Relaxed structures from a DFT study of F at the Σ19 (116)[1-10] symmetric tilt grain boundary in bcc Mo

They can include metastable forms and reference structures, such as a clean host or a free molecule. Learned potentials proposed many of the starting structures, and made any amorphous part.

A periodic cell (FMo108), relaxed in r2SCAN with the first 14 atoms held:
109
Lattice="4.4559 6.867 0 -4.4559 6.867 0 0 0 28.1963" pbc="T T T"
Mo 1.114 2.808 0.49
Mo -1.114 4.983 0.503
Mo 1.114 9.675 0.49
Mo -1.114 11.85 0.503
Mo -3.342 7.111 1.03
Mo 1.114 7.111 1.03
Mo -1.114 2.448 1.872
Mo -1.114 9.315 1.872
Mo -1.114 6.894 26.593
Mo 3.342 6.894 26.593
Mo 1.114 4.845 27.133
Mo 1.114 11.712 27.133
Mo -1.114 2.544 27.307
Mo -1.114 9.411 27.307
Mo 1.113 4.699 2.191
Mo 1.112 11.565 2.191
Mo -1.118 6.802 2.627
Mo 3.339 6.802 2.628
Mo 1.111 2.073 3.307
Mo 1.111 8.939 3.306
Mo -1.118 4.289 3.724
Mo -1.118 11.156 3.724
Mo -3.346 6.44 4.213
Mo 1.109 6.439 4.214
Mo -1.119 1.726 4.789
Mo -1.119 8.593 4.788
Mo 1.108 3.911 5.261
Mo 1.109 10.777 5.259
Mo -1.12 6.079 5.743
Mo 3.335 6.08 5.742
Mo -3.349 8.232 6.289
Mo 1.106 8.23 6.287
Mo -1.122 3.535 6.79
Mo -1.122 10.403 6.792
Mo -3.35 5.707 7.283
Mo 1.105 5.707 7.286
Mo -1.124 7.856 7.825
Mo 3.333 7.858 7.825
Mo 1.105 3.165 8.321
Mo 1.105 10.033 8.316
Mo -1.122 5.338 8.805
Mo 3.327 5.34 8.799
Mo -3.354 7.493 9.334
Mo 1.102 7.505 9.332
Mo -1.122 2.796 9.86
Mo -1.123 9.664 9.865
Mo 1.11 4.995 10.303
Mo 1.099 11.858 10.296
Mo -1.141 7.138 10.898
Mo 3.343 7.147 10.883
Mo 1.1 2.387 11.397
Mo 1.11 9.264 11.39
Mo -1.076 11.456 11.747
Mo -1.126 4.633 11.789
Mo 1.007 6.898 12.385
Mo -3.354 6.796 12.463
Mo -1.133 2.003 13.036
Mo -1.13 8.85 13.06
Mo 1.059 4.168 13.18
Mo 1.126 11.14 13.184
F 2.416 5.812 13.644
Mo 1.118 1.881 14.586
Mo -1.1 4.094 14.582
Mo 1.122 8.791 14.634
Mo -1.088 10.903 14.586
Mo -1.093 6.643 15.188
Mo 3.423 6.696 15.366
Mo 1.109 4.388 16.013
Mo 1.132 11.302 15.973
Mo -1.109 2.199 16.339
Mo -1.101 9.056 16.313
Mo 1.12 6.948 16.788
Mo -3.32 6.95 16.806
Mo -1.103 4.804 17.439
Mo -1.104 11.666 17.439
Mo 1.124 2.589 17.864
Mo 1.122 9.46 17.864
Mo -1.097 7.298 18.367
Mo 3.353 7.306 18.391
Mo -3.329 5.14 18.928
Mo 1.128 5.142 18.934
Mo -1.104 2.959 19.409
Mo -1.104 9.825 19.403
Mo -3.329 7.65 19.898
Mo 1.121 7.651 19.893
Mo -1.104 5.496 20.438
Mo 3.351 5.496 20.438
Mo 1.123 3.323 20.935
Mo 1.123 10.189 20.937
Mo -1.106 8.017 21.432
Mo 3.349 8.017 21.437
Mo -3.334 5.862 21.977
Mo 1.122 5.863 21.978
Mo -1.108 3.686 22.467
Mo -1.107 10.553 22.466
Mo -3.335 8.378 22.957
Mo 1.12 8.378 22.956
Mo -1.109 6.211 23.49
Mo 3.348 6.21 23.49
Mo 1.119 4.049 24.007
Mo 1.12 10.915 24.008
Mo -1.109 1.843 24.44
Mo -1.109 8.71 24.439
Mo -3.337 6.567 25.057
Mo 1.118 6.567 25.057
Mo -1.11 4.432 25.533
Mo -1.11 11.299 25.532
Mo 1.117 2.189 25.936
Mo 1.115 9.056 25.936

A periodic cell (FMo108), relaxed in r2SCAN with the first 14 atoms held:
109
Lattice="4.4559 6.867 0 -4.4559 6.867 0 0 0 28.1963" pbc="T T T"
Mo 1.114 2.808 0.49
Mo -1.114 4.983 0.503
Mo 1.114 9.675 0.49
Mo -1.114 11.85 0.503
Mo -3.342 7.111 1.03
Mo 1.114 7.111 1.03
Mo -1.114 2.448 1.872
Mo -1.114 9.315 1.872
Mo -1.114 6.894 26.593
Mo 3.342 6.894 26.593
Mo 1.114 4.845 27.133
Mo 1.114 11.712 27.133
Mo -1.114 2.544 27.307
Mo -1.114 9.411 27.307
Mo 1.12 4.699 2.19
Mo 1.12 11.565 2.189
Mo -1.107 6.801 2.623
Mo 3.349 6.801 2.624
Mo 1.122 2.073 3.303
Mo 1.121 8.939 3.305
Mo -1.105 4.289 3.72
Mo -1.104 11.157 3.72
Mo -3.33 6.44 4.206
Mo 1.125 6.439 4.207
Mo -1.1 1.727 4.784
Mo -1.098 8.594 4.785
Mo 1.131 3.912 5.256
Mo 1.13 10.779 5.254
Mo -1.095 6.082 5.736
Mo 3.359 6.082 5.737
Mo -3.321 8.234 6.278
Mo 1.133 8.234 6.286
Mo -1.092 3.538 6.781
Mo -1.094 10.405 6.782
Mo -3.32 5.706 7.272
Mo 1.138 5.71 7.276
Mo -1.09 7.859 7.819
Mo 3.369 7.862 7.814
Mo 1.141 3.168 8.312
Mo 1.137 10.027 8.309
Mo -1.082 5.336 8.796
Mo 3.368 5.337 8.796
Mo -3.311 7.511 9.307
Mo 1.144 7.503 9.328
Mo -1.084 2.802 9.846
Mo -1.085 9.664 9.856
Mo 1.144 4.996 10.297
Mo 1.152 11.864 10.275
Mo -1.057 7.142 10.887
Mo 3.355 7.134 10.85
Mo 1.146 2.414 11.373
Mo 1.144 9.268 11.391
Mo -1.06 4.638 11.786
Mo -1.087 11.504 11.792
Mo -3.235 6.71 12.268
Mo 1.134 6.809 12.457
Mo -1.141 2.056 12.965
Mo -1.111 8.859 13.052
Mo 1.14 4.286 13.197
Mo 1.144 11.116 13.162
F -0.049 0.387 13.87
Mo -1.122 4.066 14.584
Mo 1.117 8.756 14.61
Mo -1.099 10.951 14.58
Mo 1.193 1.964 14.686
Mo -1.122 6.63 15.197
Mo 3.168 6.512 15.427
Mo 1.072 4.41 15.997
Mo 1.097 11.315 15.969
Mo -1.136 9.059 16.318
Mo -1.156 2.199 16.375
Mo -3.354 6.942 16.844
Mo 1.046 6.942 16.822
Mo -1.146 4.794 17.443
Mo -1.149 11.663 17.454
Mo 1.083 2.588 17.883
Mo 1.082 9.457 17.874
Mo -1.147 7.299 18.377
Mo 3.312 7.303 18.409
Mo 1.079 5.13 18.945
Mo 1.088 11.999 18.938
Mo -1.141 2.952 19.419
Mo -1.139 9.815 19.415
Mo -3.368 7.648 19.91
Mo 1.087 7.646 19.907
Mo -1.14 5.491 20.446
Mo 3.32 5.489 20.447
Mo 1.093 3.318 20.948
Mo 1.092 10.187 20.946
Mo -1.134 8.014 21.437
Mo 3.319 8.013 21.446
Mo -3.36 5.86 21.984
Mo 1.094 5.859 21.988
Mo -1.132 3.683 22.473
Mo -1.13 10.551 22.473
Mo -3.356 8.375 22.964
Mo 1.097 8.375 22.964
Mo -1.126 6.206 23.497
Mo 3.329 6.206 23.497
Mo 1.103 4.045 24.014
Mo 1.103 10.912 24.013
Mo -1.124 1.84 24.445
Mo -1.123 8.706 24.443
Mo -3.35 6.564 25.061
Mo 1.106 6.564 25.062
Mo -1.119 4.43 25.534
Mo -1.12 11.296 25.535
Mo 1.109 2.186 25.939
Mo 1.109 9.054 25.938

A periodic cell (FMo108), relaxed in r2SCAN with the first 14 atoms held:
109
Lattice="4.4559 6.867 0 -4.4559 6.867 0 0 0 28.1963" pbc="T T T"
Mo 1.114 2.808 0.49
Mo -1.114 4.983 0.503
Mo 1.114 9.675 0.49
Mo -1.114 11.85 0.503
Mo -3.342 7.111 1.03
Mo 1.114 7.111 1.03
Mo -1.114 2.448 1.872
Mo -1.114 9.315 1.872
Mo -1.114 6.894 26.593
Mo 3.342 6.894 26.593
Mo 1.114 4.845 27.133
Mo 1.114 11.712 27.133
Mo -1.114 2.544 27.307
Mo -1.114 9.411 27.307
Mo 1.117 4.704 2.196
Mo 1.117 11.571 2.197
Mo -1.111 6.811 2.63
Mo 3.346 6.81 2.632
Mo 1.118 2.089 3.312
Mo 1.117 8.955 3.314
Mo -1.109 4.305 3.726
Mo -1.109 11.172 3.728
Mo -3.336 6.459 4.218
Mo 1.12 6.458 4.217
Mo -1.107 1.75 4.798
Mo -1.106 8.617 4.796
Mo 1.124 3.937 5.269
Mo 1.122 10.803 5.27
Mo -1.106 6.11 5.75
Mo 3.352 6.11 5.754
Mo -3.331 8.267 6.298
Mo 1.125 8.266 6.303
Mo -1.103 3.577 6.792
Mo -1.103 10.443 6.798
Mo -3.331 5.748 7.298
Mo 1.125 5.748 7.296
Mo -1.103 7.904 7.836
Mo 3.357 7.904 7.839
Mo 1.129 3.213 8.33
Mo 1.126 10.083 8.332
Mo -1.098 5.388 8.823
Mo 3.353 5.389 8.832
Mo -3.328 7.554 9.341
Mo 1.131 7.557 9.352
Mo -1.099 2.859 9.852
Mo -1.094 9.718 9.873
Mo 1.133 5.055 10.321
Mo 1.132 11.918 10.328
Mo -1.08 7.199 10.911
Mo 3.356 7.207 10.926
Mo 1.145 2.482 11.397
Mo 1.127 9.336 11.409
Mo -1.105 4.704 11.817
Mo -1.091 11.569 11.84
Mo -3.284 6.871 12.434
Mo 1.137 6.863 12.415
Mo -1.087 2.121 12.918
Mo -1.088 8.924 12.995
Mo 1.105 4.309 13.195
Mo 1.128 11.228 13.252
Mo 1.083 1.873 14.607
Mo -1.113 4.016 14.611
Mo 4.107 6.565 14.63
F 1.876 6.737 14.61
Mo 1.045 8.788 14.63
Mo -1.166 10.881 14.622
Mo -1.362 6.564 15.06
Mo 1.067 4.372 16.02
Mo 1.094 11.217 16.011
Mo -1.106 2.148 16.346
Mo -1.125 8.989 16.304
Mo -3.335 6.892 16.827
Mo 1.085 6.901 16.834
Mo -1.138 4.733 17.438
Mo -1.138 11.619 17.417
Mo 1.105 2.547 17.86
Mo 1.099 9.388 17.863
Mo -1.119 7.246 18.334
Mo 3.328 7.257 18.344
Mo 1.098 5.105 18.93
Mo 1.102 11.957 18.939
Mo -1.128 2.914 19.409
Mo -1.126 9.776 19.392
Mo -3.358 7.614 19.914
Mo 1.102 7.611 19.899
Mo -1.125 5.452 20.425
Mo 3.327 5.452 20.422
Mo 1.103 3.287 20.934
Mo 1.101 10.153 20.937
Mo -1.128 7.975 21.414
Mo 3.335 7.978 21.418
Mo -3.353 5.828 21.976
Mo 1.106 5.83 21.973
Mo -1.121 3.655 22.463
Mo -1.124 10.52 22.458
Mo -3.347 8.351 22.96
Mo 1.108 8.351 22.954
Mo -1.121 6.186 23.484
Mo 3.337 6.186 23.483
Mo 1.109 4.027 24.007
Mo 1.108 10.894 24.007
Mo -1.12 1.822 24.434
Mo -1.117 8.69 24.434
Mo -3.345 6.553 25.057
Mo 1.111 6.551 25.055
Mo -1.117 4.419 25.527
Mo -1.116 11.285 25.526
Mo 1.113 2.178 25.937
Mo 1.111 9.043 25.936

A periodic cell (FMo108), relaxed in r2SCAN with the first 14 atoms held:
109
Lattice="4.4559 6.867 0 -4.4559 6.867 0 0 0 28.1963" pbc="T T T"
Mo 1.114 2.808 0.49
Mo -1.114 4.983 0.503
Mo 1.114 9.675 0.49
Mo -1.114 11.85 0.503
Mo -3.342 7.111 1.03
Mo 1.114 7.111 1.03
Mo -1.114 2.448 1.872
Mo -1.114 9.315 1.872
Mo -1.114 6.894 26.593
Mo 3.342 6.894 26.593
Mo 1.114 4.845 27.133
Mo 1.114 11.712 27.133
Mo -1.114 2.544 27.307
Mo -1.114 9.411 27.307
Mo 1.115 4.704 2.193
Mo 1.115 11.572 2.194
Mo -1.113 6.81 2.63
Mo 3.343 6.809 2.629
Mo 1.115 2.086 3.31
Mo 1.116 8.954 3.309
Mo -1.112 4.303 3.726
Mo -1.112 11.17 3.726
Mo -3.34 6.456 4.215
Mo 1.116 6.456 4.214
Mo -1.11 1.747 4.795
Mo -1.112 8.614 4.795
Mo 1.117 3.935 5.264
Mo 1.117 10.801 5.265
Mo -1.112 6.106 5.749
Mo 3.347 6.106 5.748
Mo -3.338 8.263 6.295
Mo 1.117 8.263 6.291
Mo -1.111 3.571 6.795
Mo -1.108 10.438 6.794
Mo -3.338 5.747 7.292
Mo 1.117 5.742 7.288
Mo -1.11 7.899 7.835
Mo 3.346 7.898 7.835
Mo 1.118 3.204 8.324
Mo 1.118 10.081 8.326
Mo -1.105 5.379 8.821
Mo 3.344 5.38 8.819
Mo -3.334 7.541 9.342
Mo 1.12 7.556 9.322
Mo -1.111 2.845 9.869
Mo -1.105 9.715 9.865
Mo 1.121 5.048 10.304
Mo 1.12 11.92 10.318
Mo -1.098 7.194 10.912
Mo 3.339 7.193 10.91
Mo 1.118 2.457 11.397
Mo 1.119 9.335 11.405
Mo -1.114 4.69 11.824
Mo -1.097 11.562 11.821
Mo 1.124 6.872 12.338
Mo -3.333 6.864 12.462
Mo -1.111 2.044 13.002
Mo -1.114 8.934 12.987
Mo 1.122 4.265 13.171
Mo 1.119 11.241 13.231
F 0.927 6.668 14.492
Mo 1.119 1.861 14.557
Mo -1.099 4.027 14.594
Mo 1.132 8.854 14.599
Mo -1.126 10.911 14.598
Mo -1.329 6.551 15.223
Mo 3.522 6.574 15.229
Mo 1.119 4.324 16.01
Mo 1.106 11.214 16.005
Mo -1.118 2.126 16.322
Mo -1.12 8.993 16.32
Mo -3.356 6.883 16.792
Mo 1.11 6.897 16.802
Mo -1.118 4.746 17.437
Mo -1.118 11.613 17.443
Mo 1.109 2.538 17.855
Mo 1.109 9.391 17.857
Mo -1.112 7.251 18.362
Mo 3.331 7.251 18.364
Mo 1.112 5.101 18.925
Mo 1.112 11.953 18.94
Mo -1.117 2.908 19.404
Mo -1.115 9.776 19.406
Mo -3.342 7.608 19.906
Mo 1.111 7.606 19.889
Mo -1.113 5.454 20.433
Mo 3.337 5.455 20.435
Mo 1.113 3.284 20.934
Mo 1.112 10.15 20.937
Mo -1.119 7.981 21.429
Mo 3.343 7.981 21.428
Mo -3.343 5.83 21.977
Mo 1.113 5.83 21.971
Mo -1.114 3.657 22.465
Mo -1.116 10.523 22.465
Mo 1.113 8.35 22.951
Mo -3.343 8.352 22.957
Mo -1.116 6.186 23.487
Mo 3.343 6.186 23.488
Mo 1.113 4.028 24.007
Mo 1.114 10.894 24.007
Mo -1.115 1.824 24.438
Mo -1.114 8.691 24.438
Mo -3.342 6.553 25.056
Mo 1.114 6.553 25.053
Mo -1.114 4.421 25.53
Mo -1.113 11.287 25.53
Mo 1.114 2.178 25.936
Mo 1.114 9.044 25.937

A periodic cell (FMo107), relaxed in r2SCAN with the first 14 atoms held:
108
Lattice="4.4559 6.867 0 -4.4559 6.867 0 0 0 28.1963" pbc="T T T"
Mo 1.114 2.808 0.49
Mo -1.114 4.983 0.503
Mo 1.114 9.675 0.49
Mo -1.114 11.85 0.503
Mo -3.342 7.111 1.03
Mo 1.114 7.111 1.03
Mo -1.114 2.448 1.872
Mo -1.114 9.315 1.872
Mo -1.114 6.894 26.593
Mo 3.342 6.894 26.593
Mo 1.114 4.845 27.133
Mo 1.114 11.712 27.133
Mo -1.114 2.544 27.307
Mo -1.114 9.411 27.307
Mo 1.109 4.697 2.209
Mo 1.108 11.563 2.21
Mo -1.123 6.804 2.645
Mo 3.335 6.804 2.646
Mo 1.106 2.078 3.331
Mo 1.105 8.943 3.325
Mo -1.126 4.291 3.745
Mo -1.124 11.158 3.747
Mo -3.355 6.445 4.239
Mo 1.1 6.441 4.244
Mo -1.129 8.599 4.817
Mo 3.327 8.6 4.819
Mo 1.098 3.916 5.298
Mo 1.098 10.783 5.297
Mo -1.132 6.086 5.777
Mo 3.322 6.087 5.777
Mo -3.362 8.238 6.339
Mo 1.093 8.24 6.326
Mo -1.133 3.545 6.831
Mo -1.14 10.414 6.836
Mo -3.366 5.715 7.328
Mo 1.09 5.716 7.345
Mo -1.143 7.873 7.878
Mo 3.321 7.874 7.881
Mo 1.087 3.184 8.379
Mo 1.088 10.043 8.37
Mo -1.145 5.354 8.854
Mo 3.315 5.357 8.854
Mo -3.373 7.529 9.422
Mo 1.082 7.512 9.378
Mo -1.138 2.805 9.915
Mo -1.151 9.683 9.931
Mo 1.072 4.991 10.405
Mo 1.068 11.881 10.352
Mo -1.157 7.154 10.957
Mo 3.325 7.151 10.957
Mo 1.093 9.246 11.426
Mo 1.085 2.464 11.544
Mo -1.153 4.646 11.838
Mo -1.134 11.484 11.809
Mo -3.369 6.81 12.535
Mo 0.992 6.849 12.453
Mo -1.122 1.955 13.055
Mo -1.149 8.841 13.063
Mo 1.127 11.112 13.194
F 2.093 5.455 13.677
Mo -0.948 4.107 14.412
Mo -1.082 10.885 14.517
Mo 1.149 1.916 14.612
Mo 1.154 8.791 14.634
Mo -1.086 6.636 15.134
Mo 3.425 6.698 15.222
Mo 1.141 4.42 15.882
Mo 1.174 11.323 15.903
Mo -1.082 2.23 16.251
Mo -1.075 9.08 16.272
Mo -3.309 6.968 16.725
Mo 1.144 6.978 16.725
Mo -1.068 4.828 17.34
Mo -1.083 11.695 17.363
Mo 1.141 2.623 17.798
Mo 1.149 9.487 17.811
Mo -1.081 7.314 18.318
Mo 3.372 7.326 18.316
Mo -3.314 5.158 18.865
Mo 1.145 5.157 18.854
Mo -1.086 2.982 19.347
Mo -1.089 9.846 19.349
Mo -3.316 7.664 19.842
Mo 1.139 7.671 19.84
Mo -1.087 5.511 20.38
Mo 3.365 5.511 20.384
Mo 1.135 3.338 20.888
Mo 1.138 10.206 20.891
Mo -1.094 8.032 21.39
Mo 3.362 8.03 21.39
Mo -3.323 5.875 21.935
Mo 1.133 5.874 21.933
Mo -1.097 3.698 22.426
Mo -1.097 10.565 22.426
Mo -3.327 8.389 22.923
Mo 1.13 8.389 22.923
Mo -1.1 6.219 23.459
Mo 3.355 6.218 23.461
Mo 1.126 4.056 23.981
Mo 1.127 10.922 23.982
Mo -1.102 1.851 24.417
Mo -1.104 8.718 24.417
Mo -3.332 6.571 25.037
Mo 1.122 6.572 25.035
Mo -1.106 4.435 25.515
Mo -1.108 11.302 25.514
Mo 1.119 2.192 25.919
Mo 1.119 9.06 25.919

A periodic cell (FMo108), relaxed in r2SCAN with the first 14 atoms held:
109
Lattice="4.4559 6.867 0 -4.4559 6.867 0 0 0 28.1963" pbc="T T T"
Mo 1.114 2.808 0.49
Mo -1.114 4.983 0.503
Mo 1.114 9.675 0.49
Mo -1.114 11.85 0.503
Mo -3.342 7.111 1.03
Mo 1.114 7.111 1.03
Mo -1.114 2.448 1.872
Mo -1.114 9.315 1.872
Mo -1.114 6.894 26.593
Mo 3.342 6.894 26.593
Mo 1.114 4.845 27.133
Mo 1.114 11.712 27.133
Mo -1.114 2.544 27.307
Mo -1.114 9.411 27.307
Mo 1.113 4.705 2.196
Mo 1.112 11.571 2.196
Mo -1.116 6.811 2.63
Mo 3.34 6.811 2.632
Mo 1.113 2.09 3.314
Mo 1.111 8.957 3.313
Mo -1.118 4.307 3.727
Mo -1.118 11.173 3.728
Mo -3.348 6.46 4.218
Mo 1.109 6.461 4.218
Mo -1.119 1.752 4.798
Mo -1.12 8.619 4.796
Mo 1.109 3.939 5.27
Mo 1.106 10.806 5.269
Mo -1.12 6.111 5.75
Mo 3.334 6.112 5.754
Mo -3.351 8.268 6.304
Mo 1.106 8.269 6.299
Mo -1.123 3.579 6.792
Mo -1.122 10.445 6.798
Mo -3.351 5.751 7.297
Mo 1.105 5.751 7.299
Mo -1.123 7.907 7.837
Mo 3.33 7.907 7.839
Mo 1.105 3.22 8.333
Mo 1.102 10.082 8.33
Mo -1.128 5.391 8.823
Mo 3.334 5.391 8.833
Mo 1.105 7.556 9.342
Mo -3.354 7.561 9.353
Mo -1.124 2.863 9.852
Mo -1.13 9.721 9.874
Mo 1.1 5.054 10.328
Mo 1.099 11.925 10.321
Mo -1.144 7.201 10.911
Mo 3.333 7.21 10.927
Mo 1.106 2.473 11.409
Mo 1.088 9.352 11.398
Mo -1.118 4.707 11.818
Mo -1.132 11.572 11.84
Mo -3.36 6.866 12.415
Mo 1.061 6.874 12.434
Mo -1.138 2.123 12.919
Mo -1.137 8.924 12.997
Mo 1.125 11.177 13.195
Mo 1.104 4.363 13.252
Mo 1.185 1.922 14.63
Mo -1.113 4.017 14.611
Mo 2.579 6.566 14.633
F -4.103 6.737 14.61
Mo 1.15 8.74 14.609
Mo -1.06 10.881 14.621
Mo -0.872 6.568 15.069
Mo 1.135 4.352 16.012
Mo 1.161 11.24 16.02
Mo -1.121 2.15 16.346
Mo -1.1 8.99 16.305
Mo -3.312 6.901 16.833
Mo 1.107 6.894 16.828
Mo -1.089 4.734 17.439
Mo -1.09 11.62 17.417
Mo 1.129 2.523 17.863
Mo 1.123 9.415 17.861
Mo -1.108 7.247 18.336
Mo 3.357 7.258 18.343
Mo 1.128 5.091 18.939
Mo 1.132 11.973 18.93
Mo -1.098 2.915 19.41
Mo -1.1 9.777 19.392
Mo -3.328 7.612 19.898
Mo 1.132 7.614 19.915
Mo -1.101 5.453 20.425
Mo 3.358 5.453 20.422
Mo 1.127 3.287 20.937
Mo 1.126 10.154 20.935
Mo -1.099 7.976 21.414
Mo 3.35 7.978 21.417
Mo -3.332 5.83 21.973
Mo 1.127 5.828 21.977
Mo -1.106 3.655 22.463
Mo -1.102 10.52 22.458
Mo -3.334 8.351 22.954
Mo 1.12 8.352 22.96
Mo -1.106 6.186 23.485
Mo 3.348 6.186 23.483
Mo 1.121 4.026 24.007
Mo 1.12 10.894 24.007
Mo -1.107 1.822 24.434
Mo -1.109 8.69 24.434
Mo -3.337 6.551 25.055
Mo 1.119 6.553 25.057
Mo -1.109 4.419 25.527
Mo -1.111 11.285 25.526
Mo 1.117 2.176 25.936
Mo 1.116 9.046 25.937

A periodic cell (FMo108), relaxed in r2SCAN with the first 14 atoms held:
109
Lattice="4.4559 6.867 0 -4.4559 6.867 0 0 0 28.1963" pbc="T T T"
Mo 1.114 2.808 0.49
Mo -1.114 4.983 0.503
Mo 1.114 9.675 0.49
Mo -1.114 11.85 0.503
Mo -3.342 7.111 1.03
Mo 1.114 7.111 1.03
Mo -1.114 2.448 1.872
Mo -1.114 9.315 1.872
Mo -1.114 6.894 26.593
Mo 3.342 6.894 26.593
Mo 1.114 4.845 27.133
Mo 1.114 11.712 27.133
Mo -1.114 2.544 27.307
Mo -1.114 9.411 27.307
Mo 1.116 4.704 2.197
Mo 1.115 11.571 2.196
Mo -1.113 6.81 2.631
Mo 3.343 6.811 2.631
Mo 1.116 2.088 3.314
Mo 1.114 8.956 3.314
Mo -1.113 4.306 3.726
Mo -1.114 11.173 3.727
Mo -3.342 6.458 4.219
Mo 1.114 6.46 4.218
Mo -1.112 1.75 4.797
Mo -1.114 8.617 4.797
Mo 1.116 3.936 5.27
Mo 1.115 10.803 5.27
Mo -1.111 6.109 5.751
Mo 3.342 6.11 5.752
Mo -3.341 8.265 6.304
Mo 1.114 8.266 6.299
Mo -1.114 3.577 6.792
Mo -1.111 10.444 6.794
Mo -3.342 5.748 7.3
Mo 1.115 5.746 7.3
Mo -1.11 7.904 7.837
Mo 3.339 7.905 7.836
Mo 1.115 3.214 8.332
Mo 1.115 10.078 8.334
Mo -1.114 5.388 8.824
Mo 3.346 5.386 8.831
Mo 1.119 7.552 9.344
Mo -3.341 7.552 9.353
Mo -1.109 2.855 9.852
Mo -1.116 9.718 9.861
Mo 1.115 5.044 10.325
Mo 1.116 11.917 10.325
Mo -1.126 7.2 10.922
Mo 3.351 7.205 10.923
Mo 1.115 2.468 11.407
Mo 1.11 9.356 11.407
Mo -1.103 4.701 11.818
Mo -1.114 11.565 11.834
Mo -3.34 6.867 12.411
Mo 1.11 6.862 12.447
Mo -1.123 2.115 12.93
Mo -1.12 8.946 12.959
Mo 1.11 4.34 13.249
Mo 1.13 11.184 13.207
Mo 1.179 1.93 14.642
Mo -1.135 4.029 14.624
Mo -0.532 6.56 14.606
Mo 2.66 6.572 14.618
F -3.93 6.684 14.636
Mo -1.074 10.869 14.624
Mo 1.127 8.75 14.651
Mo 1.109 4.382 16.007
Mo 1.13 11.237 16.042
Mo -1.122 2.153 16.332
Mo -1.121 8.982 16.303
Mo 1.108 6.908 16.823
Mo -3.342 6.917 16.859
Mo -1.105 4.755 17.428
Mo -1.115 11.617 17.412
Mo 1.113 2.529 17.862
Mo 1.108 9.418 17.858
Mo -1.126 7.257 18.338
Mo 3.346 7.262 18.335
Mo 1.114 5.108 18.935
Mo 1.115 11.979 18.936
Mo -1.11 2.921 19.401
Mo -1.117 9.784 19.393
Mo -3.342 7.62 19.909
Mo 1.117 7.621 19.918
Mo -1.114 5.456 20.423
Mo 3.346 5.456 20.416
Mo 1.115 3.295 20.936
Mo 1.114 10.159 20.934
Mo -1.111 7.98 21.411
Mo 3.34 7.981 21.412
Mo -3.341 5.834 21.977
Mo 1.115 5.833 21.976
Mo -1.114 3.657 22.459
Mo -1.112 10.524 22.456
Mo -3.341 8.356 22.956
Mo 1.114 8.356 22.962
Mo -1.112 6.189 23.484
Mo 3.342 6.189 23.483
Mo 1.115 4.03 24.008
Mo 1.114 10.896 24.007
Mo -1.112 1.825 24.432
Mo -1.115 8.692 24.432
Mo -3.342 6.552 25.056
Mo 1.114 6.555 25.057
Mo -1.113 4.419 25.525
Mo -1.114 11.286 25.525
Mo 1.115 2.176 25.937
Mo 1.114 9.047 25.938

A slab (FMo108), relaxed in r2SCAN with the first 14 atoms held:
109
Lattice="4.4559 6.867 0 -4.4559 6.867 0 0 0 39.98" pbc="T T F"
Mo -1.113 6.954 18.646
Mo 3.343 6.954 18.646
Mo 1.115 4.88 19.193
Mo 1.115 11.747 19.193
Mo -1.113 2.616 19.312
Mo -1.113 9.483 19.312
Mo 1.115 2.745 20.704
Mo -1.113 4.949 20.741
Mo 1.115 9.612 20.704
Mo -1.113 11.816 20.741
Mo -3.341 7.062 21.288
Mo 1.115 7.062 21.288
Mo -1.113 2.389 22.086
Mo -1.113 9.256 22.086
Mo -1.108 4.164 6.5
Mo -1.108 11.031 6.5
Mo 1.119 1.919 6.999
Mo 1.119 8.786 6.999
Mo -1.109 6.51 7.423
Mo 3.347 6.51 7.423
Mo 1.119 4.42 7.795
Mo 1.119 11.287 7.795
Mo -1.109 2.302 8.275
Mo -1.109 9.169 8.276
Mo -3.337 6.99 8.816
Mo 1.119 6.989 8.816
Mo -1.109 4.83 9.397
Mo -1.109 11.697 9.397
Mo 1.119 2.663 9.897
Mo 1.119 9.53 9.897
Mo -1.109 7.35 10.406
Mo 3.347 7.35 10.406
Mo -3.337 5.179 10.884
Mo 1.119 5.179 10.884
Mo -1.109 3.001 11.396
Mo -1.109 9.867 11.396
Mo -3.338 7.7 11.908
Mo 1.118 7.7 11.908
Mo -1.11 5.539 12.44
Mo 3.346 5.539 12.44
Mo 1.118 3.378 12.954
Mo 1.118 10.245 12.954
Mo -1.11 8.067 13.436
Mo 3.346 8.067 13.436
Mo -3.338 5.91 13.975
Mo 1.117 5.91 13.974
Mo -1.111 3.737 14.47
Mo -1.111 10.604 14.47
Mo -3.339 8.425 14.959
Mo 1.117 8.425 14.959
Mo -1.111 6.26 15.511
Mo 3.345 6.26 15.511
Mo 1.117 4.107 16.024
Mo 1.117 10.974 16.023
Mo -1.112 1.896 16.449
Mo -1.111 8.763 16.449
Mo -3.34 6.624 17.088
Mo 1.116 6.624 17.087
Mo -1.112 4.498 17.547
Mo -1.112 11.365 17.547
Mo 1.116 2.256 17.934
Mo 1.116 9.123 17.934
Mo 1.116 4.636 22.432
Mo 1.116 11.503 22.432
Mo -1.112 6.748 22.874
Mo 3.344 6.748 22.874
Mo 1.116 2.02 23.543
Mo 1.116 8.887 23.543
Mo -1.112 4.236 23.961
Mo -1.112 11.103 23.961
Mo -3.339 6.384 24.46
Mo 1.116 6.385 24.46
Mo -1.111 8.544 25.034
Mo 3.345 8.544 25.034
Mo 1.117 3.863 25.511
Mo 1.117 10.729 25.51
Mo -1.112 6.034 26.004
Mo 3.346 6.034 26.004
Mo -3.339 8.193 26.544
Mo 1.117 8.191 26.543
Mo -1.112 3.501 27.029
Mo -1.108 10.368 27.029
Mo -3.338 5.667 27.547
Mo 1.118 5.659 27.54
Mo -1.109 7.818 28.077
Mo 3.345 7.818 28.077
Mo 1.118 3.121 28.583
Mo 1.118 9.992 28.575
Mo -1.114 5.305 29.096
Mo 3.35 5.305 29.096
Mo -3.338 7.475 29.58
Mo 1.118 7.473 29.57
Mo -1.107 2.779 30.085
Mo -1.112 9.646 30.085
Mo 1.118 4.956 30.584
Mo 1.118 11.817 30.606
Mo -1.132 7.1 31.178
Mo 3.369 7.1 31.178
Mo 1.119 2.418 31.7
Mo 1.119 9.23 31.662
Mo -1.129 4.528 32.169
Mo -1.09 11.395 32.169
Mo 1.119 6.601 32.55
Mo -3.337 6.704 32.601
Mo -1.191 2.142 32.995
Mo -1.027 9.009 32.995
Mo 1.118 4.225 33.467
Mo 1.118 11.168 33.532
F -3.337 6.042 34.643
